Relaxed surfaces of Cu3PSe4 (Pmn21)

Miller indices refer to the conventional cell with roughly a = 7.7 Å, b = 6.7 Å, c = 6.4 Å. A slab's termination, or an adsorbate's site, needn't be the most stable one. Unless it was free, the lattice is the bulk crystal's, which may come from another functional.

A (010) slab with H added as an adsorbate (12 Cu, 1 H, 4 P and 16 Se atoms), relaxed in r2SCAN with the first 16 atoms held:
33
Lattice="6.377 0 0 0 7.6756 0 0 0 25.288" pbc="T T F"
Se 5.669 2.008 5.763
Se 5.669 5.667 5.763
Cu 3.527 1.893 6.602
Se 2.258 3.838 6.624
Cu 3.527 5.783 6.602
P 6.359 3.838 6.89
Cu 6.214 0 7.005
Se 2.295 0 7.184
Cu 3.195 3.838 8.851
Se 5.595 3.838 9.039
P 3.171 0 9.265
Se 5.45 0 9.286
Cu 0.064 1.947 10.231
Cu 0.064 5.728 10.231
Se 2.447 1.903 10.282
Se 2.447 5.772 10.282
Se 5.634 2.039 12.484
Se 5.634 5.637 12.485
Cu 3.251 1.913 12.578
Cu 3.251 5.763 12.578
Se 2.277 0 13.645
Cu 6.259 0 13.644
Se 2.295 3.838 13.574
P 6.331 3.838 13.778
P 2.92 0.002 15.823
Se 5.246 0.003 15.841
Cu 2.979 3.84 15.865
Cu 6.307 1.88 16.632
Cu 6.306 5.801 16.63
Se 2.197 1.799 16.957
Se 5.14 3.841 17.006
Se 2.196 5.88 16.956
H 4.658 3.843 18.399

A (010) slab with H added as an adsorbate (12 Cu, 1 H, 4 P and 16 Se atoms), relaxed in r2SCAN with the first 16 atoms held:
33
Lattice="6.377 0 0 0 7.6756 0 0 0 25.288" pbc="T T F"
Se 5.669 2.008 5.763
Se 5.669 5.667 5.763
Cu 3.527 1.893 6.602
Se 2.258 3.838 6.624
Cu 3.527 5.783 6.602
P 6.359 3.838 6.89
Cu 6.214 0 7.005
Se 2.295 0 7.184
Cu 3.195 3.838 8.851
Se 5.595 3.838 9.039
P 3.171 0 9.265
Se 5.45 0 9.286
Cu 0.064 1.947 10.231
Cu 0.064 5.728 10.231
Se 2.447 1.903 10.282
Se 2.447 5.772 10.282
Se 5.635 1.954 12.513
Cu 3.28 5.634 12.545
Se 5.661 5.723 12.503
Cu 3.244 1.905 12.564
P 6.339 3.838 13.583
Se 2.476 7.605 13.642
Se 2.277 3.789 13.661
Cu 0.076 0.02 13.851
Se 5.393 3.972 15.643
P 3.17 0.267 15.781
Se 5.499 0.142 16.037
Cu 2.824 4.005 15.99
Cu 0.373 5.835 16.144
Cu 0.235 2.134 16.552
Se 2.501 6.151 16.998
Se 2.145 2.597 17.799
H 1.57 3.693 18.612

A (010) slab with H added as an adsorbate (12 Cu, 1 H, 4 P and 16 Se atoms, net moment 1 μB), relaxed in r2SCAN with the first 16 atoms held:
33
Lattice="6.377 0 0 0 7.6756 0 0 0 25.288" pbc="T T F"
Se 5.669 2.008 5.763
Se 5.669 5.667 5.763
Cu 3.527 1.893 6.602
Se 2.258 3.838 6.624
Cu 3.527 5.783 6.602
P 6.359 3.838 6.89
Cu 6.214 0 7.005
Se 2.295 0 7.184
Cu 3.195 3.838 8.851
Se 5.595 3.838 9.039
P 3.171 0 9.265
Se 5.45 0 9.286
Cu 0.064 1.947 10.231
Cu 0.064 5.728 10.231
Se 2.447 1.903 10.282
Se 2.447 5.772 10.282
Se 5.632 1.933 12.5
Se 5.63 5.717 12.495
Cu 3.246 1.898 12.56
Cu 3.245 5.769 12.56
Se 2.255 3.83 13.537
P 6.359 3.82 13.53
Se 2.43 0.002 13.751
Cu 0.029 7.654 13.844
Se 5.472 3.899 15.628
Cu 3.014 3.831 15.825
P 3.19 0.026 15.904
Se 5.496 0.126 16.054
Cu 0.328 5.815 16.197
Cu 0.164 2.161 16.843
Se 2.499 5.871 17.024
Se 2.488 1.819 17.078
H 0.198 3.067 18.06

A (010) slab with H added as an adsorbate (12 Cu, 1 H, 4 P and 16 Se atoms, net moment 0.3 μB), relaxed in r2SCAN with the first 16 atoms held:
33
Lattice="6.377 0 0 0 7.6756 0 0 0 25.288" pbc="T T F"
Se 5.669 2.008 5.763
Se 5.669 5.667 5.763
Cu 3.527 1.893 6.602
Se 2.258 3.838 6.624
Cu 3.527 5.783 6.602
P 6.359 3.838 6.89
Cu 6.214 0 7.005
Se 2.295 0 7.184
Cu 3.195 3.838 8.851
Se 5.595 3.838 9.039
P 3.171 0 9.265
Se 5.45 0 9.286
Cu 0.064 1.947 10.231
Cu 0.064 5.728 10.231
Se 2.447 1.903 10.282
Se 2.447 5.772 10.282
Se 5.617 1.917 12.475
Se 5.617 5.765 12.475
Cu 3.227 1.91 12.571
Cu 3.227 5.77 12.571
P 6.269 3.841 13.497
Se 2.226 3.839 13.581
Se 2.464 0.003 13.813
Cu 0.052 0.005 13.859
Se 5.136 3.843 15.47
P 3.305 0.004 15.942
Cu 2.488 3.831 15.968
Se 5.64 0.002 16.117
Cu 0.385 2.222 16.316
Cu 0.391 5.45 16.334
H 0.955 3.834 16.64
Se 2.562 1.739 17.163
Se 2.576 5.931 17.155

A (010) slab (12 Cu, 4 P and 16 Se atoms), relaxed in r2SCAN with the first 16 atoms held:
32
Lattice="6.377 0 0 0 7.6756 0 0 0 25.288" pbc="T T F"
Se 5.669 2.008 5.763
Se 5.669 5.667 5.763
Cu 3.527 1.893 6.602
Se 2.258 3.838 6.624
Cu 3.527 5.783 6.602
P 6.359 3.838 6.89
Cu 6.214 0 7.005
Se 2.295 0 7.184
Cu 3.195 3.838 8.851
Se 5.595 3.838 9.039
P 3.171 0 9.265
Se 5.45 0 9.286
Cu 0.064 1.947 10.231
Cu 0.064 5.728 10.231
Se 2.447 1.903 10.282
Se 2.447 5.772 10.282
Se 5.642 2.035 12.493
Se 5.642 5.64 12.493
Cu 3.26 1.937 12.571
Cu 3.26 5.739 12.571
Se 2.249 0 13.562
Se 2.307 3.838 13.603
Cu 6.201 0 13.724
P 6.344 3.838 13.794
P 2.876 0 15.717
Se 5.203 0 15.923
Cu 3.114 3.838 15.897
Cu 6.173 2.095 16.434
Cu 6.173 5.582 16.435
Se 2.078 1.79 16.824
Se 2.078 5.886 16.824
Se 4.993 3.838 17.332

A (010) slab with H added as an adsorbate (12 Cu, 1 H, 4 P and 16 Se atoms, net moment 1 μB), relaxed in HSE06+D4 with the first 16 atoms held:
33
Lattice="6.377 0 0 0 7.6756 0 0 0 25.288" pbc="T T F"
Se 5.669 2.008 5.763
Se 5.669 5.667 5.763
Cu 3.527 1.893 6.602
Se 2.258 3.838 6.624
Cu 3.527 5.783 6.602
P 6.359 3.838 6.89
Cu 6.214 0 7.005
Se 2.295 0 7.184
Cu 3.195 3.838 8.851
Se 5.595 3.838 9.039
P 3.171 0 9.265
Se 5.45 0 9.286
Cu 0.064 1.947 10.231
Cu 0.064 5.728 10.231
Se 2.447 1.903 10.282
Se 2.447 5.772 10.282
Se 5.608 2.081 12.47
Se 5.607 5.595 12.469
Cu 3.229 1.895 12.585
Cu 3.229 5.782 12.585
Se 2.205 3.838 13.495
Se 2.211 0.001 13.618
Cu 6.178 0 13.597
P 6.284 3.838 13.76
Cu 2.984 3.835 15.734
P 2.873 7.674 15.75
Se 5.135 7.674 15.776
Cu 6.253 1.875 16.53
Cu 6.252 5.797 16.531
Se 2.161 1.774 16.856
Se 5.083 3.835 16.931
Se 2.163 5.896 16.852
H 4.588 3.834 18.317

A (010) slab with H added as an adsorbate (12 Cu, 1 H, 4 P and 16 Se atoms, net moment 1 μB), relaxed in HSE06+D4 with the first 16 atoms held:
33
Lattice="6.377 0 0 0 7.6756 0 0 0 25.288" pbc="T T F"
Se 5.669 2.008 5.763
Se 5.669 5.667 5.763
Cu 3.527 1.893 6.602
Se 2.258 3.838 6.624
Cu 3.527 5.783 6.602
P 6.359 3.838 6.89
Cu 6.214 0 7.005
Se 2.295 0 7.184
Cu 3.195 3.838 8.851
Se 5.595 3.838 9.039
P 3.171 0 9.265
Se 5.45 0 9.286
Cu 0.064 1.947 10.231
Cu 0.064 5.728 10.231
Se 2.447 1.903 10.282
Se 2.447 5.772 10.282
Se 5.628 1.983 12.504
Cu 3.278 5.626 12.526
Se 5.661 5.697 12.49
Cu 3.231 1.888 12.559
P 6.318 3.84 13.531
Se 2.199 3.789 13.609
Se 2.487 7.583 13.665
Cu 0.083 0.029 13.844
Se 5.385 3.953 15.542
P 3.219 0.157 15.764
Cu 2.812 4.027 15.896
Se 5.476 0.103 16.031
Cu 0.397 5.789 16.104
Cu 0.237 2.122 16.489
Se 2.522 6.129 17.01
Se 2.208 2.557 17.678
H 1.629 3.584 18.573

A (010) slab (12 Cu, 4 P and 16 Se atoms), relaxed in HSE06+D4 with the first 16 atoms held:
32
Lattice="6.377 0 0 0 7.6756 0 0 0 25.288" pbc="T T F"
Se 5.669 2.008 5.763
Se 5.669 5.667 5.763
Cu 3.527 1.893 6.602
Se 2.258 3.838 6.624
Cu 3.527 5.783 6.602
P 6.359 3.838 6.89
Cu 6.214 0 7.005
Se 2.295 0 7.184
Cu 3.195 3.838 8.851
Se 5.595 3.838 9.039
P 3.171 0 9.265
Se 5.45 0 9.286
Cu 0.064 1.947 10.231
Cu 0.064 5.728 10.231
Se 2.447 1.903 10.282
Se 2.447 5.772 10.282
Se 5.63 1.965 12.493
Se 5.63 5.711 12.493
Cu 3.246 1.889 12.554
Cu 3.246 5.787 12.554
Se 2.197 3.838 13.44
P 6.34 3.838 13.475
Se 2.41 0 13.744
Cu 6.376 0 13.907
Se 5.497 3.838 15.524
Cu 3.038 3.838 15.684
P 3.167 0 15.849
Se 5.399 0 16.125
Cu 0.338 1.932 16.112
Cu 0.338 5.744 16.112
Se 2.497 1.804 16.956
Se 2.497 5.871 16.956

A (010) slab with H added as an adsorbate (12 Cu, 1 H, 4 P and 16 Se atoms), relaxed in HSE06+D4 with the first 16 atoms held:
33
Lattice="6.377 0 0 0 7.6756 0 0 0 25.288" pbc="T T F"
Se 5.669 2.008 5.763
Se 5.669 5.667 5.763
Cu 3.527 1.893 6.602
Se 2.258 3.838 6.624
Cu 3.527 5.783 6.602
P 6.359 3.838 6.89
Cu 6.214 0 7.005
Se 2.295 0 7.184
Cu 3.195 3.838 8.851
Se 5.595 3.838 9.039
P 3.171 0 9.265
Se 5.45 0 9.286
Cu 0.064 1.947 10.231
Cu 0.064 5.728 10.231
Se 2.447 1.903 10.282
Se 2.447 5.772 10.282
Se 5.631 1.984 12.502
Cu 3.281 5.625 12.534
Se 5.665 5.685 12.501
Cu 3.232 1.895 12.556
P 6.335 3.829 13.539
Se 2.222 3.781 13.621
Se 2.491 7.593 13.64
Cu 0.089 0.03 13.814
Se 5.415 3.935 15.568
P 3.194 0.184 15.749
Cu 2.879 3.879 15.921
Se 5.462 0.103 15.991
Cu 0.37 5.802 16.131
Cu 0.233 2.089 16.516
Se 2.537 6.072 16.93
Se 2.174 2.509 17.747
H 1.66 3.652 18.534

A (210) slab (24 Cu, 8 P and 32 Se atoms), relaxed in r2SCAN:
64
Lattice="6.377 0 0 0 15.3852 0 0 0 25.3327" pbc="T T F"
Se 2.554 4.953 6.8
P 6.288 0.953 7.003
Se 2.151 0.979 7.052
Se 2.515 8.752 7.138
Se 2.467 12.442 7.168
Cu 0.55 4.562 7.771
Cu 0.331 8.657 7.931
Se 5.495 10.646 7.957
Cu 0.31 12.662 7.965
Se 5.454 2.81 8.145
Cu 2.962 3.033 8.081
Cu 3.264 6.688 8.199
P 3.196 10.597 8.229
Cu 3.075 14.529 8.244
Se 5.485 14.601 8.325
Se 5.669 6.582 8.389
Cu 0.095 10.561 10.153
Cu 0.013 2.902 10.334
Se 2.482 10.617 10.398
Se 2.406 2.877 10.48
P 0.062 6.686 10.52
Se 2.346 6.659 10.453
Cu 6.34 14.547 10.56
Se 2.362 14.591 10.554
Se 5.663 8.627 11.429
Cu 3.27 8.601 11.47
Se 5.635 12.443 11.524
Cu 3.257 12.602 11.524
P 3.173 1.046 11.614
Se 5.46 1.112 11.642
Cu 3.242 4.81 11.638
Se 5.644 4.833 11.587
Se 2.456 8.638 13.745
Cu 0.054 8.66 13.695
Se 2.271 12.358 13.69
P 6.361 12.424 13.719
Cu 0.069 0.868 13.809
Se 2.447 1.028 13.809
Se 2.475 4.844 13.903
Cu 0.082 4.869 13.863
P 3.251 6.785 14.812
Cu 3.151 14.309 14.773
Se 5.551 14.265 14.779
Se 5.671 2.854 14.935
Se 5.534 6.812 14.88
Se 5.595 10.593 14.853
Cu 3.202 10.569 14.999
Cu 3.283 2.909 15.18
Se 2.481 6.889 16.944
Se 2.297 14.254 17.007
P 0.008 2.873 17.104
Cu 0.075 6.782 17.134
Cu 6.263 14.327 17.088
Se 2.266 10.66 17.187
Cu 6.15 10.438 17.252
Cu 3.498 0.808 17.368
Se 2.306 2.825 17.376
Cu 3.519 4.813 17.402
Cu 3.739 8.908 17.561
Se 5.656 1.029 18.165
Se 5.704 4.718 18.195
P 3.1 12.518 18.33
Se 5.34 12.491 18.28
Se 5.743 8.517 18.533
